Relaxed structures from a DFT study of the Σ5 (430)/(100)[001] asymmetric tilt grain boundary in fcc Ir

They can include metastable forms and reference structures, such as a clean host or a free molecule. Learned potentials proposed many of the starting structures, and made any amorphous part.

One form of the boundary (Ir71), relaxed in r2SCAN:
71
Lattice="3.845 0 0 1.9225 9.6125 -0.0005 -1.9225 -2.6936 28.1532" pbc="T T T"
Ir 0.961 4.806 0
Ir 4.806 7.501 0.378
Ir 2.884 0.574 0.778
Ir 2.884 3.266 1.148
Ir 2.884 5.968 1.52
Ir 2.884 8.665 1.931
Ir 0.961 1.747 2.294
Ir 0.961 4.415 2.699
Ir 4.806 7.103 3.039
Ir 2.884 0.209 3.477
Ir 2.884 2.891 3.872
Ir 2.884 5.534 4.212
Ir 2.884 8.273 4.632
Ir 0.961 1.322 4.937
Ir 0.961 3.964 5.378
Ir 4.806 6.858 5.612
Ir 2.884 -0.169 6.213
Ir 2.884 7.578 7.283
Ir 0.961 1.473 7.435
Ir 2.884 3.48 7.357
Ir 0.961 5.348 7.535
Ir 2.884 1.539 9.25
Ir 4.806 7.357 9.237
Ir 0.961 -0.377 9.299
Ir 0.961 3.402 9.293
Ir 2.884 5.376 9.298
Ir 2.884 -0.37 11.167
Ir 0.961 1.522 11.223
Ir 2.884 3.448 11.2
Ir 0.961 5.393 11.184
Ir 2.884 7.289 11.18
Ir 0.961 -0.394 13.103
Ir 2.884 1.536 13.119
Ir 0.961 3.48 13.114
Ir 2.884 5.367 13.127
Ir 0.961 7.306 13.106
Ir 2.884 -0.389 15.047
Ir 0.961 1.551 15.026
Ir 2.884 3.438 15.039
Ir 0.961 5.382 15.034
Ir 2.884 7.311 15.05
Ir 2.884 5.396 16.93
Ir 0.961 -0.371 16.973
Ir 2.884 1.525 16.969
Ir 0.961 3.469 16.953
Ir 0.961 7.287 16.986
Ir -0.961 -0.439 18.916
Ir 0.961 1.542 18.855
Ir 2.884 3.516 18.86
Ir 0.961 5.379 18.903
Ir 2.884 7.295 18.854
Ir 2.884 1.57 20.618
Ir 2.884 5.444 20.718
Ir 0.961 3.437 20.796
Ir 0.961 -0.661 20.87
Ir 0.961 7.086 21.94
Ir -0.961 0.059 22.541
Ir 2.884 2.954 22.775
Ir 2.884 5.595 23.216
Ir 0.961 -1.355 23.521
Ir 0.961 1.384 23.941
Ir 0.961 4.026 24.281
Ir 0.961 6.709 24.676
Ir -0.961 -0.186 25.114
Ir 2.884 2.503 25.454
Ir 2.884 5.171 25.859
Ir 0.961 -1.748 26.222
Ir 0.961 0.95 26.633
Ir 0.961 3.651 27.005
Ir 0.961 6.343 27.375
Ir -0.961 -0.584 27.775

One form of the boundary (Ir132), relaxed in r2SCAN:
132
Lattice="7.69 0 -0.0012 1.9225 9.6125 0.0009 1.9315 0.0592 26.1263" pbc="T T T"
Ir 5.77 0.001 0.008
Ir 1.921 2.698 0.325
Ir 5.77 2.697 0.364
Ir 1.934 5.389 0.777
Ir 5.756 5.387 0.799
Ir 1.925 8.082 1.143
Ir 5.764 8.087 1.144
Ir 3.849 1.141 1.546
Ir 7.685 1.146 1.542
Ir 3.837 3.83 1.888
Ir 7.699 3.849 1.898
Ir 3.848 6.541 2.316
Ir 7.69 6.559 2.347
Ir 3.842 9.242 2.679
Ir 7.692 9.235 2.71
Ir 1.921 2.3 2.995
Ir 5.768 2.295 3.035
Ir 1.928 5.016 3.481
Ir 5.764 4.965 3.499
Ir 1.927 7.698 3.855
Ir 5.766 7.689 3.855
Ir 3.897 0.718 4.234
Ir 7.644 0.736 4.232
Ir 3.809 3.508 4.518
Ir 7.726 3.528 4.528
Ir 7.672 6.123 5.024
Ir 3.868 6.121 5.067
Ir 3.845 8.809 5.335
Ir 1.928 1.905 5.631
Ir 5.764 4.384 6.16
Ir 1.917 4.561 6.165
Ir 7.696 9.42 6.207
Ir 5.828 7.509 6.424
Ir 9.556 7.497 6.425
Ir 4.358 1.989 6.452
Ir 7.187 1.986 6.454
Ir 1.924 1.944 8.23
Ir 3.854 3.937 8.177
Ir 7.688 3.934 8.176
Ir 3.847 7.727 8.223
Ir 5.793 9.61 8.194
Ir 9.597 9.607 8.19
Ir 5.774 5.799 8.339
Ir 7.693 7.691 8.25
Ir 1.923 5.798 8.376
Ir 5.772 1.961 8.515
Ir 1.92 3.861 10.149
Ir 3.853 9.634 10.101
Ir 3.777 1.962 10.163
Ir 7.764 1.956 10.167
Ir 5.775 3.883 10.209
Ir 3.853 5.82 10.176
Ir 7.685 5.814 10.187
Ir 5.761 7.721 10.194
Ir 9.625 7.727 10.201
Ir 7.687 9.606 10.188
Ir 3.853 0.048 12.091
Ir 7.686 0.048 12.089
Ir 1.925 1.936 12.139
Ir 5.77 1.93 12.094
Ir 3.845 3.888 12.079
Ir 7.693 3.868 12.1
Ir 5.771 5.802 12.105
Ir 9.612 5.789 12.094
Ir 3.85 7.733 12.1
Ir 7.689 7.712 12.11
Ir 7.69 1.942 14.026
Ir 3.851 1.963 14.016
Ir 1.927 3.886 14.033
Ir 5.768 3.873 14.022
Ir 3.847 5.807 14.026
Ir 7.694 5.787 14.047
Ir 5.77 7.745 14.032
Ir 9.615 7.739 13.987
Ir 3.854 9.627 14.038
Ir 7.686 9.627 14.036
Ir 3.852 0.069 15.939
Ir 1.915 1.948 15.926
Ir 5.779 1.954 15.933
Ir 3.855 3.861 15.94
Ir 5.765 5.792 15.917
Ir 7.687 0.041 16.025
Ir 7.687 3.855 15.95
Ir 9.619 5.814 15.977
Ir 3.776 7.719 15.96
Ir 7.763 7.713 15.964
Ir 5.768 7.714 17.612
Ir 5.765 3.876 17.788
Ir 9.617 3.877 17.75
Ir 1.943 0.068 17.936
Ir 5.747 0.065 17.932
Ir 7.693 1.948 17.904
Ir 3.847 1.984 17.876
Ir 7.686 5.737 17.949
Ir 9.616 7.731 17.896
Ir 3.852 5.741 17.951
Ir 1.983 2.178 19.701
Ir 5.712 2.166 19.703
Ir 4.353 7.689 19.673
Ir 7.182 7.686 19.674
Ir 3.844 0.255 19.92
Ir 9.623 5.113 19.962
Ir 5.776 5.291 19.966
Ir 9.611 7.77 20.495
Ir 7.695 0.866 20.792
Ir 3.868 3.552 21.102
Ir 7.671 3.554 21.06
Ir 3.814 6.147 21.599
Ir 7.731 6.167 21.608
Ir 3.896 8.938 21.895
Ir 7.643 8.957 21.892
Ir 5.774 1.986 22.272
Ir 9.613 1.977 22.271
Ir 5.776 4.71 22.628
Ir 9.612 4.659 22.646
Ir 5.772 7.379 23.092
Ir 9.619 7.375 23.132
Ir 3.848 0.44 23.417
Ir 7.698 0.433 23.448
Ir 3.85 3.116 23.779
Ir 7.692 3.134 23.811
Ir 3.841 5.826 24.228
Ir 7.703 5.845 24.238
Ir 3.855 8.529 24.585
Ir 7.69 8.534 24.581
Ir 5.776 1.588 24.983
Ir 9.615 1.593 24.984
Ir 5.784 4.288 25.328
Ir 9.606 4.286 25.35
Ir 5.77 6.978 25.763
Ir 9.619 6.977 25.802
Ir 3.848 0.061 26.117

One form of the boundary (Ir68), relaxed in r2SCAN:
68
Lattice="3.845 0 0 1.9225 9.6125 -0.0003 -1.9225 4.5942 26.9629" pbc="T T T"
Ir 2.884 4.806 0
Ir 2.884 7.498 0.391
Ir 0.961 0.581 0.732
Ir 0.961 3.271 1.135
Ir 4.806 5.963 1.528
Ir 4.806 8.659 1.95
Ir 2.884 1.749 2.297
Ir 2.884 4.433 2.658
Ir 2.884 7.089 3.113
Ir 2.884 9.817 3.44
Ir 0.961 2.92 3.839
Ir 0.961 5.543 4.256
Ir 4.806 8.236 4.63
Ir 2.884 1.372 4.957
Ir 2.884 3.966 5.322
Ir 2.884 6.63 5.76
Ir 2.884 9.637 5.989
Ir 0.961 2.267 7.639
Ir 2.884 4.236 7.745
Ir 0.961 6.194 7.703
Ir 4.806 9.968 7.718
Ir 2.884 8.029 7.898
Ir 2.884 2.304 9.561
Ir 0.961 4.228 9.582
Ir 2.884 10.014 9.65
Ir 2.884 6.103 9.664
Ir 0.961 8.055 9.679
Ir 0.961 2.316 11.527
Ir 2.884 4.195 11.56
Ir 0.961 6.135 11.567
Ir 2.884 8.075 11.564
Ir 0.961 9.986 11.565
Ir -0.961 2.297 13.482
Ir 0.961 4.209 13.485
Ir 2.884 6.142 13.467
Ir 0.961 8.063 13.496
Ir 2.884 9.996 13.478
Ir 2.884 4.22 15.398
Ir 0.961 6.131 15.399
Ir 2.884 8.071 15.396
Ir 0.961 10.011 15.403
Ir 2.884 11.89 15.436
Ir 0.961 4.192 17.314
Ir 2.884 6.151 17.284
Ir 0.961 8.103 17.299
Ir 2.884 9.977 17.381
Ir 0.961 11.901 17.402
Ir 0.961 6.177 19.066
Ir -0.961 4.238 19.245
Ir 0.961 9.97 19.218
Ir 2.884 8.012 19.26
Ir 2.884 11.939 19.324
Ir 0.961 4.569 20.974
Ir 0.961 7.576 21.203
Ir 0.961 10.24 21.641
Ir 0.961 12.834 22.006
Ir -0.961 5.97 22.333
Ir 2.884 8.663 22.707
Ir 2.884 11.286 23.124
Ir 0.961 4.388 23.523
Ir 0.961 7.117 23.85
Ir 0.961 9.773 24.305
Ir 0.961 12.457 24.666
Ir -0.961 5.547 25.013
Ir -0.961 8.243 25.435
Ir 2.884 10.935 25.828
Ir 2.884 13.624 26.231
Ir 0.961 6.707 26.572
